Relaxed structures: Pm-3m BaSnO3(100) on F-43m ZnSe(100)

2 cells of BaSnO3(100) on 2 of ZnSe(100), with [01-1] along [001]; the film is strained by −3.2% and −3.2% in the plane and +2.3% along its normal. The learned potential PET-MAD placed the film on the substrate, for up to three pairs of terminations. DFT then relaxed up to 6 Å on each side of the interface, with the rest of the substrate held and the rest of the film rigid, and the same atoms of each slab alone.

The interface (10 Ba, 30 O, 14 Se, 10 Sn and 14 Zn atoms), relaxed in r2SCAN+rVV10:
78
Lattice="3.9914 3.9914 0 -3.9914 3.9914 0 0 0 51.84" pbc="T T F"
Zn 1.99 2.002 6.54
Se -0.246 1.996 6.663
Se 0.238 5.988 6.659
Zn -0.005 3.993 8.126
Zn 3.988 3.991 8.125
Se -2 4.002 9.555
Se 1.991 3.98 9.554
Zn -1.996 1.996 10.966
Zn 1.996 1.996 10.966
Se 0 1.996 12.377
Se 0 5.987 12.377
Zn 0 0 13.789
Zn 0 3.991 13.789
Se -1.996 3.991 15.2
Se 1.996 3.991 15.2
Zn -1.996 1.996 16.611
Zn 1.996 1.996 16.611
Se 0 1.996 18.022
Se 0 5.987 18.022
Zn 0.042 3.992 19.432
Zn 3.939 3.991 19.43
Se -2.002 3.993 20.772
Se 1.993 3.993 20.901
Zn -1.937 2.09 22.256
Zn -1.938 5.896 22.256
Se 0.03 1.976 23.637
Se 0.031 6.014 23.637
Zn 0.981 3.996 24.859
O 1.653 2.486 26.21
O 1.653 5.509 26.212
Sn -0.356 1.935 26.321
O -0.586 3.997 26.301
Sn -0.355 6.059 26.321
O -3.978 3.997 26.585
O -0.331 2.048 28.437
O -0.332 5.947 28.437
Ba -2.281 3.997 28.489
Ba 1.671 3.997 28.475
O 1.678 1.879 30.559
Sn -0.317 2.003 30.559
O -0.19 3.998 30.599
O 3.556 3.998 30.553
Sn -0.317 5.992 30.559
O 1.678 6.116 30.558
O -0.316 2.002 32.667
Ba -2.312 3.998 32.667
Ba 1.679 3.998 32.667
O -0.316 5.994 32.667
Sn -0.316 2.002 34.777
O 1.679 2.002 34.777
O -0.316 3.998 34.777
O 3.675 3.998 34.777
Sn -0.316 5.994 34.777
O 1.679 5.994 34.777
O -0.316 2.002 36.887
Ba -2.312 3.998 36.887
Ba 1.679 3.998 36.887
O -0.316 5.994 36.887
Sn -0.316 2.002 38.997
O 1.679 2.002 38.997
O -0.316 3.998 38.997
O 3.675 3.998 38.997
Sn -0.316 5.994 38.997
O 1.679 5.994 38.997
O -0.317 2.002 41.102
Ba -2.314 3.996 41.081
Ba 1.677 3.996 41.081
O -0.317 5.994 41.102
Sn -0.317 2 43.218
O 1.679 2.001 43.201
O -0.316 3.996 43.201
O 3.675 3.996 43.201
Sn -0.317 5.992 43.218
O 1.679 5.992 43.201
Ba -2.312 3.996 45.221
Ba 1.68 3.996 45.221
O -0.319 2 45.296
O -0.319 5.992 45.296

The strained slab of Pm-3m BaSnO3(100) alone (10 Ba, 30 O and 10 Sn atoms), relaxed in r2SCAN+rVV10:
50
Lattice="3.9914 3.9914 0 -3.9914 3.9914 0 0 0 32" pbc="T T F"
O 1.675 2.204 6.518
O -0.518 4.002 6.519
O 3.87 4.001 6.517
O 1.675 5.799 6.517
Sn -0.321 2.006 6.583
Sn -0.321 5.997 6.582
O -0.321 2.006 8.646
Ba -2.316 4.002 8.603
Ba 1.675 4.002 8.603
O -0.32 5.998 8.645
O 1.675 1.822 10.747
O -0.136 4.002 10.747
O 3.486 4.002 10.748
O 1.675 6.183 10.748
Sn -0.321 2.006 10.757
Sn -0.321 5.998 10.757
O -0.321 2.007 12.861
Ba -2.317 4.003 12.861
Ba 1.675 4.003 12.861
O -0.321 5.998 12.861
Sn -0.321 2.007 14.971
O 1.675 2.007 14.971
O -0.321 4.003 14.971
O 3.671 4.003 14.971
Sn -0.321 5.998 14.971
O 1.675 5.998 14.971
O -0.321 2.007 17.081
Ba -2.317 4.003 17.081
Ba 1.675 4.003 17.081
O -0.321 5.998 17.081
Sn -0.321 2.007 19.191
O 1.675 2.007 19.191
O -0.321 4.003 19.191
O 3.671 4.003 19.191
Sn -0.321 5.998 19.191
O 1.675 5.998 19.191
O -0.321 2.007 21.296
Ba -2.319 4.001 21.276
Ba 1.673 4.001 21.276
O -0.321 5.999 21.296
Sn -0.321 2.005 23.412
O 1.675 2.006 23.395
O -0.321 4.001 23.395
O 3.671 4.001 23.395
Sn -0.321 5.997 23.412
O 1.675 5.997 23.395
Ba -2.316 4.001 25.415
Ba 1.675 4.001 25.415
O -0.323 2.005 25.49
O -0.323 5.997 25.49

The interface (10 Ba, 30 O, 14 Se, 10 Sn and 14 Zn atoms), relaxed in r2SCAN+rVV10:
78
Lattice="3.9914 3.9914 0 -3.9914 3.9914 0 0 0 53.76" pbc="T T F"
Zn 1.99 2.002 7.349
Se -0.246 1.996 7.473
Se 0.238 5.988 7.468
Zn -0.005 3.993 8.936
Zn 3.988 3.991 8.935
Se -2 4.002 10.364
Se 1.991 3.98 10.364
Zn -1.996 1.996 11.776
Zn 1.996 1.996 11.776
Se 0 1.996 13.187
Se 0 5.987 13.187
Zn 0 0 14.598
Zn 0 3.991 14.598
Se -1.996 3.991 16.009
Se 1.996 3.991 16.009
Zn -1.996 1.996 17.421
Zn 1.996 1.996 17.421
Se 0 1.996 18.832
Se 0 5.987 18.832
Zn -3.988 3.991 20.243
Zn 0.004 3.991 20.238
Se -1.988 3.99 21.645
Se 1.996 3.991 21.646
Zn -1.988 1.995 23.053
Zn -1.988 5.985 23.052
Se 0.008 1.829 24.501
Se 0.007 6.151 24.501
Zn 0.015 3.99 25.394
O 0.022 3.989 27.342
Ba -1.975 1.992 27.444
Ba -1.976 5.984 27.434
O -3.968 3.988 27.523
O -0.244 2.012 29.549
O 1.998 3.722 29.529
Sn -3.969 3.988 29.525
O -1.953 4.255 29.53
Sn 0.022 3.988 29.569
O 0.288 5.965 29.551
O -3.969 3.989 31.642
Ba -1.973 1.993 31.682
O 0.023 3.988 31.672
Ba -1.973 5.984 31.677
O 0.023 1.992 33.767
Sn -3.969 3.988 33.767
O -1.973 3.988 33.767
Sn 0.023 3.988 33.767
O 2.018 3.988 33.767
O 0.023 5.984 33.767
Ba -1.973 1.992 35.877
O -3.969 3.988 35.877
O 0.023 3.988 35.877
Ba -1.973 5.984 35.877
O 0.023 1.992 37.987
Sn -3.969 3.988 37.987
O -1.973 3.988 37.987
Sn 0.023 3.988 37.987
O 2.018 3.988 37.987
O 0.023 5.984 37.987
Ba -1.973 1.992 40.097
O -3.969 3.988 40.097
O 0.023 3.988 40.097
Ba -1.973 5.984 40.097
O 0.025 1.991 42.202
Sn -3.968 3.987 42.195
O -1.972 3.988 42.202
Sn 0.023 3.987 42.195
O 2.019 3.988 42.202
O 0.024 5.983 42.202
O -3.969 3.987 44.299
O 0.023 3.987 44.299
Ba -1.974 1.99 44.35
Ba -1.974 5.981 44.35
O 0.024 1.991 46.412
Sn -3.969 3.986 46.362
O -1.973 3.986 46.414
Sn 0.022 3.986 46.362
O 2.018 3.986 46.414
O 0.024 5.982 46.412

The strained slab of Pm-3m BaSnO3(100) alone (10 Ba, 30 O and 10 Sn atoms), relaxed in r2SCAN+rVV10:
50
Lattice="3.9914 3.9914 0 -3.9914 3.9914 0 0 0 32" pbc="T T F"
O -3.959 3.987 6.523
O 0.033 3.987 6.523
Ba -1.963 1.991 6.568
Ba -1.963 5.983 6.568
O -0.243 1.992 8.619
O 2.029 3.711 8.618
Sn -3.959 3.987 8.598
Sn 0.033 3.987 8.598
O -1.963 4.263 8.619
O 0.309 5.983 8.618
O -3.959 3.987 10.725
O 0.033 3.987 10.725
Ba -1.963 1.991 10.756
Ba -1.963 5.983 10.756
O 0.033 1.992 12.837
Sn -3.958 3.987 12.837
O -1.963 3.987 12.837
Sn 0.033 3.987 12.837
O 2.029 3.987 12.837
O 0.033 5.983 12.837
Ba -1.963 1.992 14.947
O -3.958 3.987 14.947
O 0.033 3.987 14.947
Ba -1.963 5.983 14.947
O 0.033 1.992 17.057
Sn -3.958 3.987 17.057
O -1.963 3.987 17.057
Sn 0.033 3.987 17.057
O 2.029 3.987 17.057
O 0.033 5.983 17.057
Ba -1.963 1.992 19.167
O -3.958 3.987 19.167
O 0.033 3.987 19.167
Ba -1.963 5.983 19.167
O 0.035 1.99 21.271
Sn -3.958 3.986 21.265
O -1.962 3.987 21.272
Sn 0.033 3.986 21.265
O 2.029 3.987 21.272
O 0.035 5.982 21.271
Ba -1.964 1.989 23.42
O -3.959 3.986 23.369
O 0.033 3.986 23.369
Ba -1.964 5.981 23.42
Sn -3.959 3.986 25.431
Sn 0.032 3.986 25.431
O 0.035 1.99 25.482
O -1.963 3.985 25.483
O 2.029 3.985 25.483
O 0.035 5.981 25.482

The interface (10 Ba, 30 O, 14 Se, 10 Sn and 14 Zn atoms), relaxed in r2SCAN+rVV10:
78
Lattice="3.9914 3.9914 0 -3.9914 3.9914 0 0 0 56" pbc="T T F"
Se -0.01 1.993 6.95
Zn -0.003 0.492 8.676
Zn 0 3.499 8.672
Se -1.997 3.993 9.993
Se 1.991 3.994 9.996
Zn -1.974 5.989 11.423
Zn 1.976 5.99 11.425
Se 0 1.996 12.83
Se 0 5.987 12.83
Zn 0 0 14.241
Zn 0 3.991 14.241
Se -1.996 3.991 15.652
Se 1.996 3.991 15.652
Zn -1.996 1.996 17.063
Zn 1.996 1.996 17.063
Se 0 1.996 18.474
Se 0 5.987 18.474
Zn 0 0 19.886
Zn 0 3.991 19.886
Se -1.997 3.99 21.311
Se 1.996 3.991 21.287
Zn 1.993 2.021 22.707
Zn 1.993 5.96 22.708
Se -0.006 2.005 24.137
Se -0.006 5.974 24.137
Zn -3.51 3.989 25.431
Zn -0.551 3.99 25.476
Se -2.064 3.989 27.217
Ba -1.48 1.98 30.104
O -3.493 3.986 30.071
O 0.516 3.984 30.068
Ba -1.478 5.987 30.105
Sn -3.479 3.986 32.148
Sn 0.512 3.986 32.143
O 0.247 1.99 32.17
O 2.508 3.723 32.174
O -1.484 4.254 32.162
O 0.779 5.982 32.165
Ba -1.485 1.989 34.297
O -3.478 3.985 34.273
O 0.509 3.986 34.271
Ba -1.485 5.981 34.298
O 0.511 1.99 36.381
Sn -3.481 3.985 36.381
O -1.485 3.985 36.381
Sn 0.511 3.985 36.381
O 2.507 3.985 36.381
O 0.511 5.981 36.381
Ba -1.485 1.99 38.491
O -3.481 3.985 38.491
O 0.511 3.985 38.491
Ba -1.485 5.981 38.491
O 0.511 1.99 40.601
Sn -3.481 3.985 40.601
O -1.485 3.985 40.601
Sn 0.511 3.985 40.601
O 2.507 3.985 40.601
O 0.511 5.981 40.601
Ba -1.485 1.99 42.711
O -3.481 3.985 42.711
O 0.511 3.985 42.711
Ba -1.485 5.981 42.711
O 0.513 1.988 44.816
Sn -3.48 3.984 44.809
O -1.484 3.985 44.816
Sn 0.511 3.984 44.809
O 2.507 3.985 44.816
O 0.513 5.98 44.816
O -3.481 3.984 46.913
O 0.511 3.984 46.913
Ba -1.486 1.987 46.964
Ba -1.486 5.978 46.964
O 0.513 1.988 49.026
Sn -3.481 3.983 48.976
O -1.485 3.983 49.028
Sn 0.51 3.983 48.976
O 2.507 3.983 49.028
O 0.513 5.979 49.026
